Relaxed surfaces of MnSbPd2 (Fm-3m)

Miller indices refer to the conventional cell with roughly a = 6.5 Å. A slab's termination, or an adsorbate's site, needn't be the most stable one. Unless it was free, the lattice is the bulk crystal's, which may come from another functional.

A (110) slab (5 Mn, 10 Pd and 5 Sb atoms, net moment 22.8 μB), relaxed in r2SCAN with the first 4 atoms held:
20
Lattice="4.5539 0 0 0 6.4402 0 0 0 23.3878" pbc="T T F"
Mn 0 0 11.694
Pd 2.277 1.61 11.694
Sb 0 3.22 11.694
Pd 2.277 4.83 11.694
Sb 0 3.22 6.986
Mn 0 0 7.174
Pd 2.277 1.634 7.313
Pd 2.277 4.806 7.313
Sb 2.277 0 9.42
Pd 0 1.669 9.389
Mn 2.277 3.22 9.439
Pd 0 4.771 9.389
Mn 2.277 3.22 13.949
Sb 2.277 0 13.968
Pd 0 1.669 13.999
Pd 0 4.771 13.999
Pd 2.277 1.634 16.075
Pd 2.277 4.806 16.075
Mn 0 0 16.214
Sb 0 3.22 16.402

A (331) slab (14 Mn, 28 Pd and 14 Sb atoms, net moment 62.3 μB), relaxed in r2SCAN with the first 22 atoms held:
56
Lattice="9.1078 0 0 2.277 9.925 0 0 0 24.6224" pbc="T T F"
Pd 2.277 8.88 10.464
Pd 6.831 8.88 10.464
Mn 4.554 7.313 10.834
Mn 9.108 7.313 10.834
Pd 2.277 5.746 11.203
Pd 6.831 5.746 11.203
Sb 4.554 4.179 11.572
Sb 9.108 4.179 11.572
Pd 2.277 2.612 11.942
Pd 6.831 2.612 11.942
Mn 4.554 1.045 12.311
Mn 9.108 1.045 12.311
Pd 4.554 9.403 12.681
Pd 9.108 9.403 12.681
Sb 2.277 7.836 13.05
Sb 6.831 7.836 13.05
Pd 4.554 6.268 13.419
Pd 9.108 6.268 13.419
Mn 2.277 4.701 13.789
Mn 6.831 4.701 13.789
Pd 4.554 3.134 14.158
Pd 9.108 3.134 14.158
Sb 4.562 3.001 7.244
Pd 2.322 1.508 7.78
Pd 6.793 1.495 7.779
Mn 4.556 0.021 7.922
Mn 9.111 0.056 7.954
Pd 4.552 8.406 8.448
Pd 9.115 8.396 8.441
Sb 2.283 6.805 8.521
Sb 6.831 6.831 8.511
Pd 4.565 5.263 8.979
Pd 9.104 5.314 9.127
Mn 2.29 3.768 9.183
Mn 6.826 3.762 9.181
Pd 9.11 2.279 9.597
Pd 4.558 2.112 9.889
Sb 2.237 0.547 10.155
Sb 6.874 0.545 10.155
Sb 2.317 1.542 14.468
Sb 6.788 1.545 14.468
Pd 2.273 9.903 14.733
Pd 6.828 9.735 15.025
Mn 4.541 8.246 15.439
Mn 9.112 8.252 15.441
Pd 6.834 6.701 15.495
Pd 2.266 6.752 15.644
Sb 4.548 5.209 16.101
Sb 9.108 5.183 16.112
Pd 2.279 3.608 16.175
Pd 6.823 3.618 16.181
Mn 4.551 2.034 16.669
Mn 9.106 2.068 16.7
Pd 2.232 0.582 16.842
Pd 6.869 0.594 16.844
Sb 2.269 9.014 17.378

A (111) slab (6 Mn, 12 Pd and 6 Sb atoms, net moment 26.9 μB), relaxed in r2SCAN with the first 10 atoms held:
24
Lattice="4.5539 0 0 0 7.8876 0 0 0 25.4347" pbc="T T F"
Sb 2.277 1.315 10.858
Sb 0 5.258 10.858
Pd 0 0 11.788
Pd 2.277 3.944 11.788
Mn 0 2.629 12.717
Mn 2.277 6.573 12.717
Pd 2.277 1.315 13.647
Pd 0 5.258 13.647
Sb 0 0 14.576
Sb 2.277 3.944 14.576
Sb 0 2.619 7.249
Pd 2.277 1.4 8.228
Pd 0 5.194 8.277
Mn 0 7.876 8.823
Mn 2.277 3.974 8.854
Pd 2.277 6.6 9.779
Pd 0 2.589 10.032
Pd 0 2.669 15.403
Pd 2.277 6.546 15.656
Mn 2.277 1.284 16.58
Mn 0 5.27 16.612
Pd 0 0.065 17.158
Pd 2.277 3.858 17.207
Sb 0 2.64 18.186

A (211) slab (8 Mn, 16 Pd and 8 Sb atoms, net moment 35.8 μB), relaxed in r2SCAN with the first 16 atoms held:
32
Lattice="4.5539 0 0 0 11.1547 0 0 0 23.4822" pbc="T T F"
Pd 0 0.93 9.769
Mn 0 3.718 9.769
Pd 0 6.507 9.769
Sb 0 9.296 9.769
Mn 2.277 0 11.084
Pd 2.277 2.789 11.084
Sb 2.277 5.577 11.084
Pd 2.277 8.366 11.084
Sb 0 1.859 12.398
Pd 0 4.648 12.398
Mn 0 7.436 12.398
Pd 0 10.225 12.398
Pd 2.277 0.93 13.713
Mn 2.277 3.718 13.713
Pd 2.277 6.507 13.713
Sb 2.277 9.296 13.713
Sb 0 5.562 7.149
Mn 0 11.044 7.268
Pd 0 2.787 7.425
Pd 0 8.326 7.373
Sb 2.277 1.675 8.224
Mn 2.277 7.264 8.299
Pd 2.277 4.514 8.404
Pd 2.277 10.046 8.392
Pd 0 2.923 15.078
Pd 0 8.545 15.09
Mn 0 0.173 15.183
Sb 0 5.762 15.259
Pd 2.277 4.65 16.058
Pd 2.277 10.265 16.109
Mn 2.277 7.547 16.214
Sb 2.277 1.874 16.333
